Relaxed structures from a DFT study of Si in place of Zn at the 180° domain wall on (21-30) in wurtzite ZnO

They can include metastable forms and reference structures, such as a clean host or a free molecule. Learned potentials proposed many of the starting structures, and made any amorphous part.

The defect with the wall at one place (O108SiZn107, charge +2), relaxed in r2SCAN+rVV10:
216
Lattice="10.3901 0 0 0 8.5351 0 -0.0003 3.0373 28.6637" pbc="T T T"
O 2.82 0.244 0.373
O 8.022 0.242 0.378
Zn 4.846 0.253 0.408
Zn 10.047 0.252 0.4
O 0.225 2.064 0.739
O 5.422 2.063 0.745
Zn 7.448 2.048 0.771
Zn 2.253 2.053 0.766
O 2.821 5.738 1.452
Zn 4.845 5.739 1.483
O 8.021 5.738 1.456
Zn 10.044 5.737 1.478
O 0.251 7.562 1.781
Zn 2.224 7.561 1.791
O 5.446 7.562 1.786
Zn 7.42 7.559 1.793
O 2.849 2.686 2.496
Zn 4.821 2.683 2.505
O 8.046 2.685 2.499
Zn 10.017 2.682 2.502
O 0.254 4.507 2.85
Zn 2.226 4.514 2.855
O 5.449 4.508 2.851
Zn 7.421 4.513 2.856
O 2.85 8.174 3.547
O 8.046 8.174 3.549
Zn 4.821 8.174 3.561
Zn 10.017 8.173 3.558
O 0.254 1.464 3.907
Zn 2.226 1.465 3.916
O 5.449 1.465 3.909
Zn 7.421 1.464 3.917
O 2.852 5.123 4.612
Zn 4.823 5.121 4.618
O 8.049 5.123 4.612
Zn 10.019 5.12 4.618
O 0.256 6.95 4.959
Zn 2.229 6.954 4.96
O 5.451 6.95 4.96
Zn 7.425 6.953 4.96
O 2.853 2.074 5.674
Zn 4.827 2.071 5.673
O 8.049 2.074 5.674
Zn 10.023 2.07 5.672
O 0.255 3.901 6.023
Zn 2.226 3.904 6.015
O 5.45 3.902 6.022
Zn 7.421 3.903 6.013
O 2.851 7.559 6.727
Zn 4.823 7.56 6.716
O 8.047 7.558 6.725
Zn 10.019 7.559 6.718
O 0.253 0.85 7.087
Zn 7.418 0.849 7.069
Zn 2.223 0.851 7.072
O 5.448 0.85 7.085
O 2.85 4.517 7.784
Zn 4.822 4.511 7.777
O 8.047 4.516 7.781
Zn 10.018 4.51 7.779
O 0.251 6.338 8.142
Zn 2.223 6.342 8.131
O 5.447 6.339 8.137
Zn 7.419 6.34 8.128
O 2.846 1.464 8.849
Zn 4.82 1.465 8.839
O 8.044 1.462 8.844
Zn 10.017 1.464 8.842
Zn 7.443 3.285 9.147
O 0.224 3.288 9.186
Zn 2.249 3.288 9.154
O 5.419 3.287 9.179
O 2.821 6.961 9.895
Zn 4.848 6.974 9.866
O 8.023 6.958 9.89
Zn 10.048 6.972 9.873
Zn 2.251 8.773 10.226
Zn 7.446 8.769 10.217
O 0.224 8.782 10.261
O 5.42 8.781 10.254
Zn 0.255 3.912 11.027
O 2.283 3.899 11.044
Zn 5.45 3.913 11.02
O 7.481 3.897 11.035
Zn 2.855 5.707 11.386
O 4.885 5.722 11.405
Zn 8.049 5.703 11.377
O 10.081 5.722 11.419
Zn 0.271 9.395 12.103
O 2.296 9.391 12.115
Zn 5.465 9.397 12.096
O 7.494 9.388 12.104
Zn 2.907 2.675 12.402
O 4.879 2.686 12.448
Zn 8.1 2.673 12.392
O 10.075 2.686 12.462
Zn 0.32 6.343 13.13
Zn 5.52 6.348 13.114
O 2.289 6.34 13.17
O 7.493 6.341 13.158
Zn 2.923 8.169 13.47
O 4.894 8.169 13.516
Zn 8.12 8.169 13.459
O 10.093 8.17 13.534
Zn 0.358 3.297 14.176
O 2.322 3.294 14.219
Zn 5.542 3.297 14.171
O 7.511 3.292 14.2
Zn 2.963 5.117 14.522
Zn 8.139 5.111 14.513
O 4.928 5.125 14.571
O 10.114 5.113 14.61
Zn 0.359 8.803 15.244
Zn 5.561 8.785 15.233
O 2.326 8.779 15.282
O 7.532 8.783 15.265
Zn 2.976 2.067 15.577
O 4.943 2.08 15.624
Zn 8.155 2.075 15.564
O 10.133 2.108 15.655
O 2.348 5.731 16.34
Zn 5.589 5.728 16.291
O 7.575 5.716 16.33
Zn 0.406 5.779 16.267
Zn 3.012 7.563 16.633
Zn 8.161 7.562 16.627
O 4.974 7.554 16.677
O 10.137 7.557 16.689
Zn 5.605 2.682 17.348
Zn 0.41 2.633 17.375
O 2.357 2.676 17.393
O 7.594 2.692 17.375
Zn 3.007 4.483 17.654
O 4.946 4.511 17.737
Zn 8.162 4.509 17.706
O 10.266 4.591 17.995
O 7.599 8.146 18.437
Zn 0.425 8.171 18.382
O 2.37 8.151 18.429
Zn 5.611 8.159 18.416
Zn 3.042 9.979 18.761
O 5.004 9.993 18.775
Zn 8.176 9.985 18.765
O 10.161 9.965 18.794
Si 0.42 5.113 19.471
O 2.082 5.114 19.473
Zn 5.609 5.118 19.47
O 7.585 5.112 19.468
O 10.271 6.655 19.768
O 4.954 6.929 19.823
Zn 8.17 6.93 19.827
Zn 3.014 6.976 19.834
Zn 0.434 10.588 20.517
O 2.379 10.61 20.511
Zn 5.614 10.612 20.539
O 7.603 10.625 20.527
O 10.269 4.081 20.653
Zn 3.014 3.867 20.916
O 4.952 3.911 20.86
Zn 8.164 3.907 20.883
O 2.359 7.548 21.564
Zn 0.416 7.574 21.642
Zn 5.606 7.559 21.595
O 7.595 7.552 21.557
Zn 3.012 9.381 21.95
O 4.976 9.386 21.917
O 10.156 9.392 21.88
Zn 8.172 9.389 21.96
O 2.352 4.521 22.605
O 7.577 4.508 22.609
Zn 5.591 4.512 22.655
Zn 0.41 4.554 22.694
Zn 3.006 6.344 23.02
O 4.968 6.34 22.973
Zn 8.153 6.343 23.028
O 10.128 6.347 22.959
Zn 0.373 9.988 23.712
O 2.338 9.992 23.666
Zn 5.561 9.992 23.724
O 7.534 9.989 23.685
O 4.935 3.293 24.017
O 10.123 3.289 23.965
Zn 2.971 3.282 24.056
Zn 8.147 3.28 24.064
O 2.316 6.942 24.726
O 7.514 6.944 24.745
Zn 0.35 6.955 24.782
Zn 5.544 6.952 24.783
Zn 2.941 8.77 25.12
O 4.907 8.775 25.09
Zn 8.135 8.77 25.132
O 10.106 8.778 25.074
Zn 0.321 3.89 25.81
O 2.29 3.897 25.766
Zn 5.52 3.899 25.829
O 7.494 3.898 25.779
O 4.887 5.723 26.143
O 10.086 5.716 26.127
Zn 2.918 5.72 26.181
Zn 8.114 5.719 26.191
O 2.277 9.38 26.844
Zn 0.305 9.389 26.893
Zn 5.497 9.39 26.898
O 7.471 9.378 26.854
Zn 2.864 11.206 27.192
O 4.891 11.212 27.183
Zn 8.056 11.202 27.2
O 10.085 11.211 27.169
O 2.285 6.343 27.893
O 7.483 6.34 27.902
Zn 0.258 6.355 27.912
Zn 5.453 6.358 27.921
Zn 2.851 8.153 28.272
O 4.88 8.165 28.26
Zn 8.044 8.151 28.278
O 10.075 8.164 28.251

The defect with the wall at one place (O108SiZn107, charge +2), relaxed in r2SCAN+rVV10:
216
Lattice="10.3901 0 0 0 8.5351 0 -0.0003 3.0373 28.6637" pbc="T T T"
O 2.905 0.244 0.401
O 8.102 0.246 0.411
Zn 4.936 0.26 0.387
Zn 10.13 0.259 0.394
Zn 2.336 2.05 0.743
O 0.305 2.069 0.786
O 5.5 2.069 0.771
Zn 7.53 2.054 0.752
O 2.891 5.735 1.471
Zn 4.92 5.744 1.462
O 8.089 5.738 1.482
Zn 10.115 5.742 1.47
O 0.31 7.568 1.829
Zn 2.285 7.555 1.759
O 5.506 7.568 1.815
Zn 7.478 7.557 1.769
O 2.892 2.688 2.525
Zn 4.865 2.694 2.481
O 8.096 2.687 2.536
Zn 10.066 2.69 2.497
Zn 2.266 4.516 2.825
Zn 7.463 4.516 2.837
O 0.292 4.517 2.9
O 5.492 4.516 2.883
Zn 4.844 8.179 3.538
Zn 10.027 8.179 3.542
O 2.874 8.174 3.567
O 8.063 8.177 3.586
Zn 2.246 1.458 3.88
O 5.457 1.472 3.938
Zn 7.422 1.464 3.889
O 0.272 1.46 3.976
O 2.853 5.13 4.632
Zn 4.824 5.133 4.6
O 8.059 5.126 4.649
Zn 10.026 5.15 4.61
Zn 7.409 6.95 4.943
Zn 2.23 6.957 4.93
O 0.253 6.99 5.021
O 5.442 6.962 4.99
Zn 9.98 2.126 5.634
O 2.81 2.063 5.697
Zn 4.796 2.075 5.657
O 8.037 2.078 5.706
Zn 2.224 3.91 5.994
O 5.411 3.902 6.044
Zn 7.373 3.91 6
O 0.248 3.904 6.055
Zn 9.975 7.516 6.742
O 2.791 7.575 6.742
Zn 4.78 7.564 6.714
O 8.028 7.559 6.759
Zn 7.378 0.831 7.021
Zn 2.222 0.856 7.072
O 5.439 0.859 7.103
O 0.119 0.939 7.362
Zn 9.96 4.519 7.748
O 2.786 4.493 7.803
Zn 4.773 4.506 7.783
O 8.015 4.499 7.795
Zn 2.209 6.333 8.131
O 5.381 6.34 8.141
Zn 7.343 6.327 8.127
O 0.224 6.313 8.16
O 2.8 1.46 8.835
Zn 4.775 1.466 8.837
O 8.303 1.462 8.838
Si 9.964 1.46 8.838
O 0.113 3.002 9.134
Zn 2.214 3.277 9.193
O 5.431 3.277 9.19
Zn 7.372 3.323 9.201
Zn 9.951 6.937 9.883
O 2.782 6.973 9.894
Zn 4.771 6.96 9.905
O 8.006 6.958 9.878
O 0.115 8.964 10.018
Zn 2.22 8.79 10.25
O 5.432 8.794 10.227
Zn 7.37 8.749 10.284
O 2.79 3.9 10.924
O 8.025 3.896 10.931
Zn 4.778 3.907 10.961
Zn 9.968 3.922 11.01
O 0.228 5.741 11.247
Zn 2.213 5.737 11.327
O 5.408 5.734 11.284
Zn 7.372 5.729 11.316
O 2.808 9.391 11.976
Zn 4.793 9.395 12.022
O 8.033 9.404 11.972
Zn 9.974 9.438 12.063
O 0.257 2.696 12.326
O 5.417 2.688 12.34
Zn 2.232 2.692 12.394
Zn 7.378 2.692 12.386
O 8.046 6.34 13.032
O 2.85 6.337 13.052
Zn 4.824 6.34 13.091
Zn 10.012 6.337 13.078
O 0.262 8.173 13.333
Zn 2.238 8.163 13.432
O 5.449 8.176 13.384
Zn 7.414 8.165 13.423
O 2.871 3.292 14.112
O 8.069 3.29 14.093
Zn 10.035 3.303 14.149
Zn 4.841 3.3 14.15
O 0.279 5.127 14.441
Zn 2.25 5.118 14.499
O 5.478 5.123 14.457
Zn 7.444 5.118 14.487
O 2.891 8.782 15.146
O 8.095 8.78 15.133
Zn 4.865 8.782 15.196
Zn 10.064 8.773 15.178
O 0.299 2.065 15.495
O 5.498 2.071 15.509
Zn 7.467 2.067 15.548
Zn 2.271 2.067 15.558
O 2.914 5.726 16.221
O 8.108 5.728 16.211
Zn 4.888 5.738 16.265
Zn 10.08 5.737 16.26
O 0.3 7.559 16.536
Zn 2.33 7.55 16.567
O 5.493 7.56 16.55
Zn 7.521 7.554 16.559
O 2.902 2.688 17.269
Zn 4.933 2.705 17.288
O 8.099 2.69 17.26
Zn 10.127 2.703 17.279
O 0.31 4.511 17.618
Zn 2.341 4.499 17.645
O 5.505 4.513 17.627
Zn 7.534 4.501 17.639
Zn 0.339 8.173 18.431
O 2.364 8.162 18.409
Zn 5.539 8.173 18.439
O 7.565 8.164 18.404
Zn 2.938 9.968 18.802
O 4.964 9.983 18.776
Zn 8.133 9.973 18.797
O 10.16 9.984 18.769
Zn 0.341 5.122 19.509
O 2.365 5.122 19.486
Zn 5.54 5.123 19.513
O 7.564 5.123 19.483
Zn 2.966 6.944 19.823
O 4.94 6.947 19.816
Zn 8.161 6.946 19.821
O 10.135 6.947 19.811
Zn 0.369 10.602 20.533
O 2.34 10.605 20.53
Zn 5.565 10.603 20.536
O 7.537 10.606 20.527
Zn 2.965 3.898 20.886
O 4.937 3.893 20.882
Zn 8.16 3.899 20.886
O 10.132 3.892 20.88
Zn 0.369 7.558 21.589
O 2.339 7.559 21.579
Zn 5.564 7.559 21.592
O 7.535 7.559 21.578
Zn 2.964 9.383 21.947
O 4.936 9.385 21.939
Zn 8.16 9.384 21.947
O 10.131 9.384 21.938
Zn 0.367 4.505 22.648
O 2.337 4.507 22.642
Zn 5.562 4.506 22.649
O 7.533 4.508 22.643
Zn 2.961 6.337 22.99
O 4.934 6.335 22.99
Zn 8.156 6.338 22.991
O 10.13 6.335 22.99
Zn 0.363 9.99 23.703
O 2.336 9.994 23.704
Zn 5.559 9.991 23.703
O 7.532 9.994 23.705
Zn 2.965 3.288 24.044
Zn 8.16 3.289 24.046
O 4.936 3.286 24.052
O 10.131 3.286 24.053
Zn 0.366 6.943 24.749
Zn 5.562 6.944 24.747
O 2.338 6.943 24.756
O 7.534 6.944 24.757
Zn 2.967 8.769 25.1
O 4.938 8.77 25.115
Zn 8.162 8.77 25.102
O 10.133 8.77 25.117
Zn 0.367 3.894 25.81
O 2.339 3.901 25.811
Zn 5.564 3.896 25.807
O 7.536 3.901 25.815
Zn 2.967 5.725 26.158
O 4.939 5.723 26.168
Zn 8.162 5.726 26.161
O 10.134 5.723 26.172
Zn 0.368 9.384 26.873
O 2.341 9.382 26.875
Zn 5.565 9.384 26.869
O 7.539 9.384 26.879
Zn 2.942 11.204 27.177
O 4.966 11.207 27.21
Zn 8.137 11.208 27.185
O 10.161 11.207 27.217
O 2.363 6.343 27.92
O 7.564 6.345 27.925
Zn 0.337 6.356 27.903
Zn 5.537 6.358 27.896
Zn 2.939 8.153 28.248
O 4.965 8.165 28.284
Zn 8.134 8.157 28.256
O 10.161 8.166 28.291

The defect with the wall at one place (O108SiZn107, charge +2), relaxed in r2SCAN+rVV10:
216
Lattice="10.3901 0 0 0 8.5351 0 -0.0003 3.0373 28.6637" pbc="T T T"
O 2.858 0.246 0.391
O 8.056 0.246 0.39
Zn 10.084 0.249 0.395
Zn 4.886 0.251 0.394
O 0.262 2.06 0.753
Zn 2.291 2.055 0.756
O 5.457 2.061 0.753
Zn 7.486 2.054 0.755
O 2.861 5.74 1.466
Zn 4.887 5.738 1.468
O 8.058 5.74 1.465
Zn 10.084 5.736 1.47
O 0.286 7.561 1.799
Zn 2.26 7.561 1.782
O 5.482 7.562 1.796
Zn 7.456 7.561 1.78
O 2.883 2.687 2.509
Zn 4.854 2.684 2.49
O 8.079 2.687 2.506
Zn 10.051 2.682 2.493
Zn 2.259 4.515 2.844
Zn 7.454 4.514 2.84
O 0.287 4.508 2.867
O 5.482 4.509 2.861
Zn 4.852 8.176 3.546
O 2.881 8.176 3.563
O 8.078 8.176 3.559
Zn 10.048 8.174 3.551
O 0.284 1.466 3.924
Zn 2.255 1.466 3.905
O 5.478 1.467 3.919
Zn 7.45 1.465 3.898
O 2.88 5.123 4.626
Zn 4.851 5.122 4.606
O 8.077 5.122 4.62
Zn 10.047 5.118 4.613
Zn 2.254 6.953 4.948
Zn 7.451 6.951 4.941
O 0.282 6.949 4.975
O 5.478 6.952 4.968
O 2.876 2.077 5.688
Zn 4.848 2.076 5.659
O 8.073 2.076 5.679
Zn 10.045 2.073 5.665
Zn 2.248 3.906 6.005
O 5.471 3.905 6.036
Zn 7.441 3.903 5.997
O 0.277 3.903 6.051
O 2.87 7.559 6.739
Zn 4.841 7.562 6.701
O 8.071 7.558 6.729
Zn 10.041 7.56 6.71
Zn 7.43 0.845 7.042
Zn 2.247 0.85 7.06
O 0.277 0.851 7.104
O 5.461 0.853 7.096
O 2.863 4.517 7.802
Zn 4.837 4.515 7.771
O 8.068 4.52 7.785
Zn 10.036 4.519 7.783
Zn 2.244 6.345 8.125
O 5.46 6.343 8.143
Zn 7.429 6.34 8.104
O 0.271 6.347 8.168
Zn 4.836 1.469 8.833
O 8.06 1.459 8.834
Zn 10.025 1.467 8.827
O 2.859 1.462 8.867
Zn 2.255 3.281 9.14
Zn 7.458 3.276 9.118
O 0.225 3.286 9.23
O 5.441 3.291 9.192
O 2.845 6.963 9.906
Zn 4.877 6.992 9.858
O 8.032 6.957 9.885
Zn 10.046 7.003 9.867
Zn 2.256 8.766 10.221
Zn 7.465 8.771 10.195
O 0.218 8.818 10.303
O 5.447 8.797 10.269
Zn 5.501 3.912 11.019
O 7.556 3.872 11.031
Zn 0.294 3.969 11.016
O 2.294 3.898 11.06
Zn 2.924 5.698 11.373
O 4.945 5.722 11.398
Zn 8.048 5.707 11.358
O 10.083 5.73 11.424
Zn 0.305 9.364 12.143
O 2.306 9.381 12.132
Zn 5.528 9.402 12.105
O 7.585 9.391 12.092
Zn 2.953 2.641 12.345
Zn 8.11 2.672 12.407
O 4.894 2.691 12.454
O 10.222 2.771 12.722
O 2.324 6.324 13.149
Zn 5.558 6.337 13.128
Zn 0.38 6.355 13.092
O 7.544 6.315 13.156
O 10.112 8.137 13.533
Zn 2.993 8.153 13.475
O 4.957 8.168 13.503
Zn 8.126 8.151 13.48
Si 0.389 3.291 14.198
O 2.048 3.29 14.193
Zn 5.575 3.298 14.19
O 7.549 3.282 14.178
O 10.237 4.831 14.491
O 4.917 5.106 14.542
Zn 8.139 5.097 14.539
Zn 2.977 5.143 14.553
Zn 0.408 8.766 15.248
O 2.351 8.782 15.236
O 7.571 8.795 15.248
Zn 5.585 8.787 15.265
O 10.239 2.255 15.375
Zn 2.988 2.04 15.633
O 4.927 2.087 15.579
Zn 8.135 2.079 15.595
O 2.339 5.72 16.285
Zn 5.587 5.731 16.309
O 7.576 5.722 16.273
Zn 0.396 5.747 16.363
O 4.959 7.556 16.639
O 10.137 7.565 16.606
Zn 2.995 7.552 16.669
Zn 8.153 7.56 16.677
O 2.341 2.693 17.328
O 7.566 2.678 17.329
Zn 0.399 2.728 17.421
Zn 5.579 2.684 17.374
Zn 2.997 4.517 17.737
O 4.959 4.513 17.692
Zn 8.142 4.515 17.743
O 10.118 4.52 17.682
Zn 0.37 8.161 18.43
O 2.335 8.167 18.387
Zn 5.558 8.165 18.441
O 7.53 8.162 18.404
O 4.935 10 18.74
O 10.12 9.996 18.692
Zn 2.968 9.991 18.782
Zn 8.143 9.988 18.789
O 2.32 5.119 19.447
Zn 0.352 5.126 19.502
Zn 5.546 5.123 19.501
O 7.518 5.12 19.464
Zn 2.945 6.949 19.842
O 4.914 6.948 19.811
O 10.111 6.951 19.796
Zn 8.138 6.948 19.853
Zn 0.337 10.595 20.529
O 2.306 10.603 20.497
Zn 5.537 10.604 20.547
O 7.511 10.604 20.51
O 10.102 3.888 20.849
Zn 2.934 3.895 20.893
O 4.904 3.895 20.862
Zn 8.13 3.896 20.903
Zn 0.332 7.554 21.601
O 2.302 7.558 21.568
Zn 5.525 7.557 21.606
O 7.497 7.558 21.577
Zn 2.925 9.387 21.947
O 4.896 9.386 21.921
O 10.092 9.384 21.907
Zn 8.119 9.385 21.956
Zn 0.325 4.5 22.647
O 2.295 4.507 22.621
O 7.491 4.507 22.629
Zn 5.519 4.505 22.654
Zn 2.92 6.335 23.003
O 4.891 6.333 22.981
Zn 8.115 6.335 23.01
O 10.087 6.329 22.973
Zn 0.318 9.989 23.704
O 2.29 9.993 23.684
Zn 5.513 9.992 23.712
O 7.486 9.993 23.691
O 4.887 3.286 24.035
O 10.083 3.284 24.03
Zn 2.917 3.287 24.051
Zn 8.113 3.287 24.056
O 2.289 6.943 24.743
O 7.484 6.943 24.747
Zn 0.318 6.941 24.756
Zn 5.513 6.944 24.761
Zn 2.916 8.77 25.108
O 4.886 8.769 25.098
Zn 8.112 8.769 25.113
O 10.083 8.768 25.092
Zn 0.314 3.892 25.813
O 2.286 3.9 25.796
Zn 5.508 3.894 25.816
O 7.481 3.9 25.799
Zn 2.913 5.724 26.17
O 4.884 5.721 26.155
Zn 8.109 5.724 26.173
O 10.081 5.72 26.152
Zn 0.312 9.381 26.874
O 2.286 9.382 26.861
Zn 5.508 9.383 26.877
O 7.482 9.382 26.863
Zn 2.88 11.206 27.19
O 4.906 11.204 27.194
Zn 8.076 11.206 27.191
O 10.103 11.203 27.193
O 2.311 6.347 27.909
O 7.506 6.348 27.91
Zn 0.283 6.352 27.905
Zn 5.478 6.354 27.906
Zn 2.88 8.159 28.263
O 4.908 8.162 28.268
Zn 8.078 8.158 28.264
O 10.106 8.162 28.268

The defect with the wall at one place (O108SiZn107, charge +2), relaxed in r2SCAN+rVV10:
216
Lattice="10.3901 0 0 0 8.5351 0 -0.0003 3.0373 28.6637" pbc="T T T"
O 2.865 0.248 0.391
Zn 4.893 0.25 0.395
O 8.063 0.247 0.392
Zn 10.091 0.249 0.395
O 0.27 2.061 0.751
Zn 2.298 2.057 0.755
O 5.465 2.06 0.751
Zn 7.493 2.056 0.755
O 2.87 5.74 1.467
Zn 4.896 5.737 1.47
O 8.067 5.74 1.469
Zn 10.093 5.736 1.47
O 0.296 7.561 1.798
Zn 2.269 7.562 1.783
O 5.491 7.561 1.797
Zn 7.465 7.561 1.783
O 2.893 2.689 2.506
Zn 4.865 2.685 2.489
O 8.089 2.689 2.505
Zn 10.061 2.684 2.49
Zn 2.27 4.516 2.847
Zn 7.466 4.515 2.848
O 0.298 4.509 2.868
O 5.493 4.509 2.864
Zn 4.864 8.175 3.549
O 2.894 8.177 3.562
O 8.089 8.175 3.562
Zn 10.06 8.174 3.551
O 0.297 1.466 3.918
Zn 2.268 1.467 3.9
O 5.491 1.467 3.914
Zn 7.462 1.466 3.897
O 2.894 5.125 4.628
Zn 4.865 5.123 4.61
O 8.09 5.122 4.629
Zn 10.06 5.121 4.614
Zn 2.269 6.955 4.949
Zn 7.464 6.952 4.946
O 0.296 6.951 4.977
O 5.491 6.952 4.972
O 2.891 2.081 5.681
Zn 4.862 2.076 5.653
O 8.089 2.078 5.676
Zn 10.06 2.075 5.658
Zn 2.265 3.907 6.012
O 5.49 3.903 6.039
Zn 7.462 3.903 6.012
O 0.293 3.903 6.05
O 2.887 7.565 6.739
Zn 4.86 7.561 6.711
O 8.085 7.56 6.736
Zn 10.057 7.559 6.714
Zn 7.447 0.851 7.043
O 0.29 0.855 7.096
Zn 2.261 0.857 7.056
O 5.479 0.857 7.088
O 2.883 4.517 7.805
Zn 4.854 4.515 7.768
O 8.083 4.508 7.807
Zn 10.052 4.521 7.778
Zn 2.256 6.345 8.113
Zn 7.441 6.335 8.101
O 0.285 6.348 8.169
O 5.473 6.342 8.153
Zn 4.848 1.463 8.822
O 8.069 1.466 8.837
Zn 10.034 1.47 8.815
O 2.875 1.47 8.857
O 0.282 3.285 9.236
Zn 2.254 3.293 9.173
O 5.473 3.292 9.218
Zn 7.438 3.282 9.169
O 8.072 6.939 9.901
O 2.87 6.967 9.916
Zn 4.848 6.958 9.891
Zn 10.038 6.984 9.89
Zn 2.253 8.782 10.204
O 5.449 8.78 10.246
Zn 7.463 8.759 10.176
O 0.219 8.818 10.285
Zn 4.853 3.937 10.92
Zn 10.073 3.973 10.907
O 2.823 3.917 10.971
O 8.099 3.881 10.964
Zn 2.278 5.74 11.27
O 5.464 5.729 11.313
Zn 7.479 5.707 11.254
O 0.242 5.752 11.329
Zn 0.275 9.375 12.123
O 2.281 9.375 12.124
Zn 5.492 9.397 12.077
O 7.553 9.38 12.077
Zn 2.887 2.626 12.402
Zn 8.006 2.656 12.422
O 4.883 2.668 12.468
O 10.224 2.762 12.715
O 7.577 6.304 13.149
O 2.307 6.33 13.171
Zn 5.523 6.338 13.158
Zn 0.306 6.357 13.158
Zn 2.971 8.143 13.465
Zn 8.1 8.145 13.466
O 4.938 8.164 13.493
O 10.086 8.152 13.527
Si 0.369 3.287 14.182
O 2.032 3.293 14.191
Zn 5.542 3.292 14.184
O 7.519 3.278 14.182
O 10.216 4.828 14.485
O 4.903 5.104 14.545
Zn 8.116 5.093 14.536
Zn 2.96 5.151 14.547
Zn 0.393 8.774 15.24
O 2.336 8.787 15.231
O 7.553 8.795 15.239
Zn 5.568 8.789 15.255
O 10.225 2.261 15.373
Zn 2.975 2.037 15.644
O 4.913 2.085 15.587
Zn 8.123 2.074 15.595
O 2.327 5.718 16.289
Zn 5.575 5.731 16.316
O 7.563 5.719 16.273
Zn 0.387 5.749 16.37
O 4.945 7.557 16.633
O 10.125 7.567 16.598
Zn 2.98 7.554 16.661
Zn 8.139 7.56 16.667
O 2.327 2.695 17.333
O 7.557 2.676 17.328
Zn 0.385 2.729 17.417
Zn 5.571 2.683 17.376
Zn 2.987 4.517 17.739
O 4.949 4.511 17.695
Zn 8.13 4.514 17.743
O 10.106 4.521 17.683
Zn 0.36 8.162 18.424
O 2.325 8.166 18.383
Zn 5.548 8.164 18.435
O 7.521 8.161 18.398
O 4.925 9.998 18.742
O 10.111 9.995 18.691
Zn 2.958 9.989 18.783
Zn 8.133 9.985 18.788
O 2.312 5.119 19.45
Zn 0.344 5.126 19.503
Zn 5.538 5.123 19.503
O 7.509 5.12 19.465
Zn 2.938 6.95 19.839
O 4.906 6.949 19.808
Zn 8.13 6.949 19.849
O 10.103 6.952 19.793
Zn 0.331 10.595 20.527
O 2.3 10.602 20.498
Zn 5.531 10.603 20.547
O 7.504 10.602 20.509
O 10.096 3.887 20.849
Zn 2.928 3.894 20.894
O 4.898 3.894 20.863
Zn 8.123 3.894 20.903
Zn 0.327 7.555 21.598
O 2.297 7.558 21.566
Zn 5.52 7.557 21.604
O 7.492 7.557 21.575
Zn 2.921 9.387 21.948
O 4.892 9.386 21.922
O 10.088 9.384 21.906
Zn 8.115 9.384 21.956
Zn 0.321 4.5 22.647
O 2.291 4.507 22.623
O 7.488 4.507 22.63
Zn 5.515 4.505 22.654
Zn 2.917 6.335 23.002
O 4.888 6.333 22.98
Zn 8.112 6.335 23.008
O 10.084 6.33 22.971
Zn 0.316 9.989 23.703
O 2.288 9.993 23.685
Zn 5.511 9.991 23.712
O 7.484 9.993 23.691
O 4.886 3.286 24.036
O 10.082 3.284 24.031
Zn 2.916 3.287 24.052
Zn 8.111 3.287 24.057
O 2.289 6.943 24.742
O 7.484 6.943 24.746
Zn 0.318 6.941 24.754
Zn 5.513 6.944 24.76
Zn 2.916 8.77 25.109
O 4.886 8.769 25.099
Zn 8.112 8.769 25.114
O 10.083 8.768 25.092
Zn 0.315 3.892 25.813
O 2.287 3.9 25.797
Zn 5.51 3.894 25.816
O 7.483 3.901 25.801
Zn 2.915 5.725 26.169
O 4.887 5.721 26.154
Zn 8.111 5.725 26.172
O 10.083 5.72 26.151
Zn 0.316 9.381 26.874
O 2.289 9.382 26.862
Zn 5.511 9.382 26.878
O 7.485 9.382 26.865
Zn 2.884 11.207 27.191
O 4.91 11.203 27.194
Zn 8.079 11.207 27.193
O 10.106 11.203 27.193
O 2.315 6.349 27.908
O 7.511 6.349 27.909
Zn 0.288 6.353 27.903
Zn 5.482 6.353 27.904
Zn 2.886 8.16 28.265
O 4.914 8.162 28.27
Zn 8.082 8.159 28.267
O 10.111 8.162 28.269
